Relaxed crystal structures

Ga2Mo3O12 (Pbcn), relaxed in HSE06:
{"group": "Pbcn", "cell": {"a": 12.861, "b": 9.215, "c": 9.306}, "sites": [["Ga", "8d", 0.3812, 0.2497, 0.4654], ["Mo", "4c", 0, 0.4733, 0.25], ["Mo", "8d", 0.355, 0.3949, 0.1165], ["O", "8d", 0.1402, 0.0827, 0.0901], ["O", "8d", 0.065, 0.3647, 0.1257], ["O", "8d", 0.258, 0.3185, 0.0086], ["O", "8d", 0.4089, 0.0837, 0.3372], ["O", "8d", 0.4746, 0.3191, 0.0711], ["O", "8d", 0.332, 0.3606, 0.2989]]}

Ga2(SeO4)3 (R-3), relaxed in HSE06:
{"group": "R-3", "cell": {"a": 8.442, "c": 22.842}, "sites": [["Ga", "6c", 0, 0, 0.1501], ["Ga", "6c", 0, 0, 0.3566], ["Se", "18f", 0.2871, -0.0021, 0.2491], ["O", "18f", 0.1266, -0.0933, 0.1993], ["O", "18f", 0.2192, 0.1287, 0.1009], ["O", "18f", 0.2047, 0.0158, 0.3116], ["O", "18f", -0.0387, -0.1969, 0.4111]]}

Ga2(SeO4)3 (R-3), relaxed in r2SCAN:
{"group": "R-3", "cell": {"a": 8.386, "c": 22.789}, "sites": [["Ga", "6c", 0, 0, 0.1504], ["Ga", "6c", 0, 0, 0.3572], ["Se", "18f", 0.2872, -0.0022, 0.2489], ["O", "18f", 0.1222, -0.0994, 0.1995], ["O", "18f", 0.221, 0.1245, 0.1015], ["O", "18f", 0.2063, 0.015, 0.3126], ["O", "18f", -0.0451, -0.1994, 0.4121]]}

Ga4(P2O7)3 (P21212), relaxed in HSE06:
{"group": "P2_12_12", "cell": {"a": 9.42, "b": 10.777, "c": 7.302}, "sites": [["Ga", "4c", 0.2249, 0.2681, 0.0474], ["Ga", "4c", 0.2367, 0.2363, 0.4575], ["P", "4c", 0.0111, 0.3626, 0.751], ["P", "4c", 0.0423, 0.8589, 0.2596], ["P", "4c", 0.1672, 0.0277, 0.7541], ["O", "2a", 0, 0, 0.2634], ["O", "2a", 0, 0, 0.7395], ["O", "2b", 0, 0.5, 0.6842], ["O", "4c", 0.0754, 0.3589, 0.9384], ["O", "4c", 0.092, 0.3024, 0.6009], ["O", "4c", 0.0997, 0.2121, 0.256], ["O", "4c", 0.1206, 0.832, 0.4336], ["O", "4c", 0.122, 0.8335, 0.0873], ["O", "4c", 0.1436, 0.6842, 0.7551], ["O", "4c", 0.1901, 0.1137, 0.9155], ["O", "4c", 0.2166, 0.0824, 0.5725], ["O", "4c", 0.2428, 0.9035, 0.7722]]}

GaAsO4 (I-4), relaxed in HSE06:
{"group": "I-4", "cell": {"a": 5.146, "c": 7.616}, "sites": [["As", "2a", 0, 0, 0], ["Ga", "2c", 0, 0.5, 0.25], ["O", "8g", 0.1385, 0.2335, 0.1216]]}
